Relaxed point defects in AsSb3Ga4 (P63mc)

Each is one defect in a periodic cell, named by the atoms that it adds and removes. Nearby atoms may have rearranged, and its site needn't be the most stable one. Unless it was free, the lattice is the bulk crystal's, which may come from another functional.

Ga in place of one As atom (As11Ga49Sb36, charge -2), relaxed in r2SCAN+rVV10:
96
Lattice="0 0 13.931 12.6611 7.3099 0 0 14.6198 0" pbc="T T T"
Ga 8.44 4.878 0.148
Ga 4.22 12.187 0.149
Ga 12.66 12.187 0.218
Sb 4.207 4.875 2.624
As 8.43 4.876 2.612
Sb 2.107 8.509 2.626
Sb 6.361 8.545 2.621
Sb 10.559 8.515 2.626
As 4.214 12.17 2.614
Sb 8.43 12.191 2.628
Ga 12.641 12.173 2.609
Sb 2.107 15.816 2.629
Sb 6.299 15.845 2.62
Sb 10.532 15.844 2.624
Sb 12.654 19.456 2.618
Ga 0.013 2.608 3.42
Ga 1.94 5.985 3.436
Ga 6.423 6.03 3.433
Ga 4.213 9.851 3.433
Ga 2.212 13.332 3.433
Ga 6.223 13.334 3.434
Ga 10.703 13.321 3.422
Ga 8.436 17.177 3.43
Ga 10.446 20.648 3.433
Ga 4.201 2.444 3.591
Ga 0 9.718 3.592
Ga 8.471 9.759 3.593
As 4.226 2.446 6.076
Sb 0.016 2.452 6.083
Sb 2.115 6.09 6.094
Sb 6.371 6.084 6.092
As 0.01 9.743 6.077
Sb 4.237 9.783 6.092
As 8.463 9.757 6.078
Sb 2.148 13.391 6.093
Sb 6.313 13.391 6.092
Sb 10.573 13.408 6.085
Sb 8.452 17.095 6.089
Sb 10.534 20.698 6.091
Ga 2.201 1.28 6.928
Ga 4.22 4.774 6.932
Ga 2.024 8.577 6.929
Ga 6.438 8.591 6.921
Ga 10.475 8.588 6.929
Ga 0.002 12.072 6.92
Ga 8.453 12.087 6.926
Ga 6.236 15.898 6.92
Ga 10.645 15.889 6.932
Ga 0.002 4.876 7.078
Ga 8.444 4.877 7.12
Ga 4.224 12.187 7.118
Sb 4.221 4.83 9.574
As 8.436 4.871 9.591
Sb 2.077 8.544 9.571
Sb 6.363 8.545 9.573
Sb 10.514 8.533 9.572
Sb 8.428 12.143 9.567
As 4.217 12.179 9.589
As 12.655 12.178 9.557
Sb 2.147 15.849 9.567
Sb 6.3 15.845 9.575
Sb 10.58 15.865 9.572
Sb 12.653 19.457 9.574
Ga 0.004 2.527 10.394
Ga 2.026 6.037 10.394
Ga 6.417 6.041 10.418
Ga 4.223 9.842 10.416
Ga 6.244 13.345 10.418
Ga 2.197 13.351 10.411
Ga 10.633 13.356 10.392
Ga 8.444 17.154 10.418
Ga 10.464 20.657 10.42
Ga 0.004 9.744 10.616
Ga 8.449 9.747 10.614
Ga 4.223 17.051 10.615
Sb 0.022 2.503 13.019
Sb 2.064 6.064 13.018
Sb 10.615 13.384 13.017
As 4.223 2.445 13.081
Sb 6.359 6.087 13.064
Sb 10.536 6.085 13.063
As 0.009 9.743 13.082
Sb 4.231 9.777 13.063
As 8.466 9.759 13.082
Sb 2.146 13.398 13.057
Sb 6.318 13.39 13.062
Sb 8.456 17.089 13.062
Ga 2.18 1.283 13.913
Ga 4.194 4.791 13.908
Ga 2.025 8.55 13.907
Ga 6.434 8.592 13.904
Ga 10.501 8.595 13.908
Ga 0.003 12.078 13.9
Ga 8.47 12.104 13.908
Ga 6.24 15.895 13.902
Ga 10.639 15.866 13.912

Ga in place of one Sb atom (As12Ga49Sb35, charge -2), relaxed in r2SCAN+rVV10:
96
Lattice="0 0 13.931 12.6611 7.3099 0 0 14.6198 0" pbc="T T T"
Ga 12.654 12.19 0.147
Ga 4.247 12.199 0.156
Ga 6.214 15.906 0.181
Ga 8.44 19.464 0.157
Sb 2.182 1.273 2.615
Sb 4.203 4.798 2.613
As 0.002 4.866 2.616
Sb 2.079 8.54 2.598
Sb 6.358 8.545 2.605
Sb 10.524 8.523 2.604
As 4.251 12.195 2.623
Sb 8.405 12.156 2.624
Ga 6.288 15.843 2.603
Sb 10.54 15.872 2.62
As 8.434 19.446 2.623
Sb 12.655 19.462 2.608
Ga 0.017 2.523 3.422
Ga 2.037 6.034 3.424
Ga 6.416 6.024 3.402
Ga 4.218 9.864 3.422
Ga 2.217 13.369 3.401
Ga 10.633 13.354 3.405
Ga 6.245 13.554 3.353
Ga 8.247 17.047 3.36
Ga 10.437 20.639 3.434
Ga 8.455 9.751 3.613
Ga 4.413 16.96 3.576
Ga 12.65 17.042 3.614
Sb 6.31 13.399 6.04
Sb 8.45 17.088 6.045
As 4.24 2.448 6.072
Sb 0.017 2.473 6.085
Sb 2.094 6.082 6.081
Sb 6.368 6.078 6.069
Sb 10.524 6.076 6.09
As 0.006 9.754 6.091
Sb 4.234 9.792 6.083
As 8.451 9.758 6.091
Sb 2.155 13.404 6.07
Sb 10.581 13.398 6.073
Ga 2.226 1.289 6.917
Ga 4.222 4.761 6.918
Ga 2.024 8.586 6.917
Ga 6.423 8.577 6.914
Ga 10.464 8.584 6.921
Ga 0.01 12.092 6.916
Ga 8.417 12.102 6.916
Ga 6.248 15.891 6.923
Ga 10.622 15.905 6.92
Ga 4.24 12.206 7.099
Ga 12.654 12.195 7.101
Ga 8.434 19.466 7.104
Sb 2.139 1.235 9.562
Sb 4.215 4.841 9.565
As 8.43 4.867 9.574
Sb 2.078 8.539 9.568
Sb 6.356 8.545 9.565
Sb 10.519 8.538 9.573
As 4.219 12.188 9.571
Sb 8.431 12.157 9.566
As 12.655 12.182 9.574
Sb 6.299 15.846 9.571
Sb 10.57 15.853 9.568
Sb 12.656 19.463 9.569
Ga 0.006 2.536 10.407
Ga 2.023 6.036 10.406
Ga 6.418 6.041 10.412
Ga 4.222 9.854 10.403
Ga 6.241 13.349 10.437
Ga 2.204 13.355 10.412
Ga 10.638 13.352 10.414
Ga 8.438 17.156 10.432
Ga 10.455 20.653 10.405
Ga 4.223 2.438 10.603
Ga 8.443 9.754 10.595
Ga 12.658 17.055 10.595
Sb 2.089 6.083 13.05
Sb 0.012 2.471 13.054
Sb 6.367 6.075 13.059
Sb 10.52 6.074 13.05
As -0.001 9.757 13.061
Sb 4.229 9.793 13.051
As 8.447 9.755 13.06
Sb 2.158 13.404 13.06
Sb 6.322 13.441 13.067
Sb 10.576 13.399 13.061
As 4.253 17.059 13.054
Sb 8.408 17.059 13.063
Ga 2.221 1.297 13.899
Ga 4.213 4.761 13.896
Ga 2.018 8.588 13.881
Ga 6.419 8.579 13.886
Ga 10.46 8.579 13.884
Ga 0.005 12.094 13.886
Ga 8.419 12.088 13.907
Ga 10.623 15.91 13.906
